Relaxed surfaces of BaLa2O4 (Fd-3m)

Miller indices refer to the conventional cell with roughly a = 10.4 Å. A slab's termination, or an adsorbate's site, needn't be the most stable one. Unless it was free, the lattice is the bulk crystal's, which may come from another functional.

A (100) slab (8 Ba, 16 La and 32 O atoms), relaxed in r2SCAN+rVV10:
56
Lattice="7.3943 0 0 0 14.7885 0 0 0 26.6277" pbc="T T F"
La 1.832 5.546 8.233
La 5.563 5.546 8.233
O 0 4.044 8.397
O 3.697 4.059 8.384
O 0 7.047 8.397
O 3.697 7.032 8.384
Ba 0 1.885 9.43
Ba 0 9.206 9.43
O 2.145 5.546 10.563
O 5.249 5.546 10.563
La 3.697 3.658 10.663
La 3.697 7.433 10.663
O 2.198 12.94 10.688
O 5.196 12.94 10.688
La 3.697 11.172 10.8
La 3.697 14.708 10.8
O 2.073 1.794 10.884
O 5.321 1.794 10.884
O 2.073 9.297 10.884
O 5.321 9.297 10.884
Ba 0 5.546 11.943
Ba 0 12.94 12.039
O 3.697 0.242 13.102
O 3.697 3.399 13.133
O 3.697 7.693 13.133
O 3.697 10.849 13.102
La 1.849 1.849 13.314
La 5.546 1.849 13.314
La 1.849 9.243 13.314
La 5.546 9.243 13.314
O 0 0.299 13.495
O 0 3.455 13.526
O 0 7.637 13.526
O 0 10.793 13.495
Ba 3.697 5.546 14.589
Ba 3.697 12.94 14.685
O 1.624 1.903 15.744
O 5.77 1.903 15.744
O 1.624 9.189 15.744
O 5.77 9.189 15.744
La 0 3.777 15.828
La 0 7.314 15.828
O 1.499 5.546 15.939
O 5.895 5.546 15.939
La 0 0.039 15.965
La 0 11.052 15.965
O 1.552 12.94 16.065
O 5.842 12.94 16.065
Ba 3.697 1.812 17.197
Ba 3.697 9.279 17.197
O 3.697 11.438 18.23
O 0 11.454 18.244
O 0 14.426 18.244
O 3.697 14.442 18.23
La 1.865 12.94 18.394
La 5.529 12.94 18.394

A (100) slab (8 Ba, 16 La and 32 O atoms), relaxed in r2SCAN+rVV10:
56
Lattice="10.4571 0 0 0 10.4571 0 0 0 26.2571" pbc="T T F"
Ba 1.307 9.15 8.195
O 2.321 2.826 9.214
O 0.293 5.017 9.214
O 7.631 8.136 9.214
O 5.44 10.164 9.214
La 7.739 0.01 9.3
La 10.447 2.718 9.3
La 2.624 5.125 9.3
La 5.332 7.833 9.3
O 10.33 0.127 9.36
O 2.741 7.716 9.36
O 8.141 2.316 9.48
O 4.93 5.527 9.48
Ba 3.959 1.345 10.48
Ba 9.112 6.498 10.48
O 8.025 0.169 11.617
O 10.288 2.432 11.617
O 2.783 5.411 11.617
O 5.046 7.674 11.617
La 10.449 0.008 11.845
La 7.816 2.641 11.785
La 5.256 5.201 11.785
La 2.622 7.835 11.845
O 5.405 2.791 12.034
O 7.667 5.052 12.034
O 0.199 8.042 11.997
O 2.415 10.258 11.997
Ba 1.307 3.921 13.129
Ba 6.536 9.15 13.129
O 7.667 2.791 14.223
O 5.405 5.052 14.223
O 2.415 8.042 14.261
O 0.199 10.258 14.261
La 2.622 0.008 14.412
La 10.449 7.835 14.412
La 5.256 2.641 14.472
La 7.816 5.201 14.472
O 5.046 0.169 14.64
O 2.783 2.432 14.64
O 10.288 5.411 14.64
O 8.025 7.674 14.64
Ba 9.112 1.345 15.777
Ba 3.959 6.498 15.777
O 4.93 2.316 16.777
O 8.141 5.527 16.777
O 2.741 0.127 16.897
O 10.33 7.716 16.897
La 5.332 0.01 16.957
La 2.624 2.718 16.957
O 0.293 2.826 17.043
O 2.321 5.017 17.043
La 10.447 5.125 16.957
La 7.739 7.833 16.957
O 5.44 8.136 17.043
O 7.631 10.164 17.043
Ba 1.307 9.15 18.063

A (100) slab with Ba beyond the crystal's formula (5 Ba, 8 La and 16 O atoms, net moment 1.5 μB), relaxed in r2SCAN+rVV10:
29
Lattice="7.3943 0 0 0 7.3943 0 0 0 26.2571" pbc="T T F"
Ba 1.849 0 8.045
La 5.546 1.926 9.279
O 4.092 3.697 9.346
O 6.999 3.697 9.346
La 5.546 5.468 9.279
O 3.885 0 9.384
O 7.207 0 9.384
Ba 1.849 3.697 10.527
O 5.546 1.57 11.608
O 5.546 5.824 11.608
La 0.012 0 11.823
La 3.685 0 11.823
O 1.849 1.579 12.025
O 1.849 5.815 12.025
Ba 5.546 3.697 13.129
O 0.269 0 14.232
O 3.428 0 14.232
La 1.849 1.837 14.434
La 1.849 5.557 14.434
O 0.279 3.697 14.649
O 3.418 3.697 14.649
Ba 5.546 0 15.731
O 1.849 2.036 16.873
O 5.546 2.244 16.911
O 5.546 5.151 16.911
O 1.849 5.358 16.873
La 3.775 3.697 16.978
La 7.317 3.697 16.978
Ba 1.849 0 18.212

A (100) slab with Ba3La2O2 beyond the crystal's formula (10 Ba, 16 La and 30 O atoms), relaxed in r2SCAN+rVV10:
56
Lattice="10.4571 0 0 0 10.4571 0 0 0 26.2571" pbc="T T F"
Ba 6.766 4.079 8.017
Ba 1.14 8.914 8.012
La 0.021 2.443 9.215
La 2.761 5.186 9.203
La 5.253 7.938 9.299
La 7.732 10.418 9.285
O 10.295 0.104 9.398
O 8.013 2.452 9.377
O 5.1 5.373 9.395
O 2.76 7.651 9.371
O 7.53 8.14 9.401
O 2.139 3.07 9.536
O 5.49 10.18 9.505
Ba 3.865 1.356 10.489
Ba 9.04 6.638 10.595
O 2.803 5.419 11.548
O 8.039 0.202 11.618
O 10.24 2.398 11.553
O 5.006 7.628 11.634
La 7.821 2.618 11.808
La 5.228 5.221 11.845
La 2.582 7.837 11.793
La 10.437 10.43 11.86
O 5.392 2.804 12.039
O 7.639 5.039 12.016
O 0.173 8.024 12.047
O 2.407 10.271 12.01
Ba 1.307 3.873 13.129
Ba 6.536 9.165 13.129
O 7.679 2.804 14.218
O 5.433 5.039 14.241
O 2.441 8.024 14.21
O 0.207 10.271 14.247
La 5.251 2.618 14.449
La 7.843 5.221 14.412
La 2.635 10.43 14.397
La 0.032 7.837 14.464
O 5.032 0.202 14.639
O 8.065 7.628 14.623
O 2.831 2.398 14.704
O 10.268 5.419 14.709
Ba 4.031 6.638 15.662
Ba 9.207 1.356 15.768
O 0.476 3.07 16.721
O 7.581 10.18 16.752
O 2.777 0.104 16.859
O 5.058 2.452 16.881
O 7.971 5.373 16.862
O 10.311 7.651 16.886
O 5.542 8.14 16.856
La 2.594 2.443 17.043
La 7.819 7.938 16.958
La 5.339 10.418 16.973
La 10.31 5.186 17.054
Ba 6.305 4.079 18.24
Ba 1.474 8.914 18.245

A (100) slab with Ba3La2O2 beyond the crystal's formula (10 Ba, 16 La and 30 O atoms), relaxed in r2SCAN+rVV10:
56
Lattice="10.4571 0 0 0 10.4571 0 0 0 26.2571" pbc="T T F"
Ba 6.792 4.084 8.02
Ba 1.144 8.892 8.015
La 0.02 2.456 9.219
La 2.755 5.193 9.212
La 5.254 7.945 9.298
O 7.537 8.137 9.326
La 7.731 10.422 9.276
O 10.301 0.114 9.382
O 8.013 2.456 9.383
O 5.097 5.372 9.385
O 2.761 7.657 9.384
O 2.155 3.06 9.491
O 5.51 10.168 9.605
Ba 3.862 1.359 10.493
Ba 9.021 6.658 10.601
O 10.254 2.404 11.546
O 2.804 5.412 11.544
O 8.061 0.196 11.614
O 5.019 7.613 11.64
La 7.825 2.612 11.81
La 5.234 5.216 11.841
La 2.593 7.839 11.802
La 10.448 10.43 11.85
O 5.397 2.798 12.039
O 7.642 5.031 12.018
O 0.182 8.025 12.04
O 2.415 10.27 12.018
Ba 1.307 3.884 13.129
Ba 6.536 9.181 13.129
O 7.674 2.798 14.218
O 5.43 5.031 14.239
O 2.432 8.025 14.217
O 0.199 10.27 14.239
La 5.247 2.612 14.447
La 7.838 5.216 14.416
La 2.624 10.43 14.407
La 0.021 7.839 14.456
O 5.011 0.196 14.643
O 8.052 7.613 14.617
O 2.817 2.404 14.711
O 10.267 5.412 14.713
Ba 4.05 6.658 15.656
Ba 9.209 1.359 15.764
O 7.561 10.168 16.652
O 0.459 3.06 16.766
O 2.77 0.114 16.875
O 5.058 2.456 16.874
O 7.974 5.372 16.872
O 10.31 7.657 16.874
O 5.534 8.137 16.931
La 2.594 2.456 17.039
La 10.316 5.193 17.045
La 7.817 7.945 16.959
La 5.34 10.422 16.981
Ba 6.279 4.084 18.237
Ba 1.47 8.892 18.242

A (100) slab with Ba3La2O2 beyond the crystal's formula (10 Ba, 16 La and 30 O atoms, net moment 3.9 μB), relaxed in r2SCAN+rVV10:
56
Lattice="10.4571 0 0 0 10.4571 0 0 0 26.2571" pbc="T T F"
Ba 6.827 4.148 8.016
Ba 1.071 8.865 8.008
La 0.029 2.453 9.224
La 2.753 5.181 9.201
La 5.242 7.944 9.265
O 7.522 8.149 9.339
La 7.73 10.432 9.256
O 10.312 0.098 9.412
O 8.015 2.473 9.389
O 2.192 3.021 9.438
O 5.109 5.358 9.4
O 2.741 7.653 9.373
O 5.48 10.193 9.432
Ba 3.872 1.349 10.491
Ba 9.015 6.664 10.626
O 2.819 5.403 11.539
O 8.032 0.197 11.602
O 10.262 2.386 11.557
O 5.012 7.636 11.614
La 7.828 2.619 11.81
La 5.233 5.222 11.835
La 2.582 7.833 11.785
La 10.436 10.428 11.86
O 5.399 2.798 12.036
O 7.639 5.037 12.018
O 2.413 10.262 12.004
O 0.175 8.02 12.052
Ba 1.307 3.898 13.129
Ba 6.536 9.165 13.129
O 7.673 2.798 14.222
O 5.432 5.037 14.239
O 2.44 8.02 14.205
O 0.201 10.262 14.253
La 5.243 2.619 14.447
La 7.839 5.222 14.422
La 2.635 10.428 14.397
La 0.033 7.833 14.472
O 8.059 7.636 14.643
O 5.04 0.197 14.655
O 2.809 2.386 14.7
O 10.253 5.403 14.718
Ba 4.056 6.664 15.631
Ba 9.199 1.349 15.766
O 2.759 0.098 16.845
O 0.423 3.021 16.819
O 7.592 10.193 16.825
O 5.056 2.473 16.868
O 7.963 5.358 16.857
O 10.331 7.653 16.884
O 5.549 8.149 16.918
La 2.585 2.453 17.033
La 7.829 7.944 16.992
La 5.341 10.432 17.001
La 10.318 5.181 17.056
Ba 6.245 4.148 18.241
Ba 1.543 8.865 18.25

A (100) slab with Ba3 beyond the crystal's formula (12 Ba, 18 La and 36 O atoms, net moment 1.6 μB), relaxed in r2SCAN+rVV10:
66
Lattice="7.3943 0 0 0 14.7885 0 0 0 28.8713" pbc="T T F"
Ba 5.491 0.022 8.075
Ba 5.491 7.372 8.075
La 0.115 3.697 9.294
La 0.011 11.091 9.323
O 5.495 9.457 9.375
La 3.571 11.091 9.354
O 5.495 12.726 9.375
O 6.489 1.725 9.451
O 6.489 5.669 9.451
O 1.793 9.62 9.461
O 1.793 12.562 9.461
Ba 1.723 7.401 10.529
Ba 1.723 14.782 10.529
O 7.267 3.697 11.504
O 3.939 11.091 11.64
O 7.047 11.091 11.617
La 5.544 1.857 11.791
La 5.544 5.537 11.791
La 5.503 9.216 11.841
La 5.503 12.967 11.841
O 3.922 0.039 11.969
O 3.922 7.355 11.969
O 4.217 3.697 12.101
O 7.128 7.463 12.056
O 7.128 14.719 12.056
Ba 1.959 3.697 13.153
Ba 1.807 11.091 13.155
O 5.567 1.566 14.232
O 5.567 5.828 14.232
O 5.515 8.988 14.236
O 5.515 13.195 14.236
La 0 0 14.436
La 3.697 0 14.436
La 0 7.394 14.436
La 3.697 7.394 14.436
O 1.879 1.593 14.636
O 1.879 5.801 14.636
O 1.828 8.96 14.64
O 1.828 13.223 14.64
Ba 5.588 3.697 15.716
Ba 5.435 11.091 15.718
O 0.266 0.069 16.815
O 0.266 7.325 16.815
O 3.178 11.091 16.771
O 3.472 7.433 16.902
O 3.472 14.75 16.902
La 1.891 1.822 17.03
La 1.891 5.572 17.03
La 1.85 9.252 17.08
La 1.85 12.931 17.08
O 3.455 3.697 17.231
O 0.347 3.697 17.255
O 0.127 11.091 17.367
Ba 5.671 0.007 18.342
Ba 5.671 7.387 18.342
O 5.601 2.226 19.41
O 5.601 5.168 19.41
O 0.905 9.12 19.421
O 0.905 13.063 19.421
O 1.899 2.063 19.496
La 3.823 3.697 19.518
La 7.384 3.697 19.548
O 1.899 5.331 19.496
La 7.28 11.091 19.577
Ba 1.904 7.416 20.797
Ba 1.904 14.766 20.797
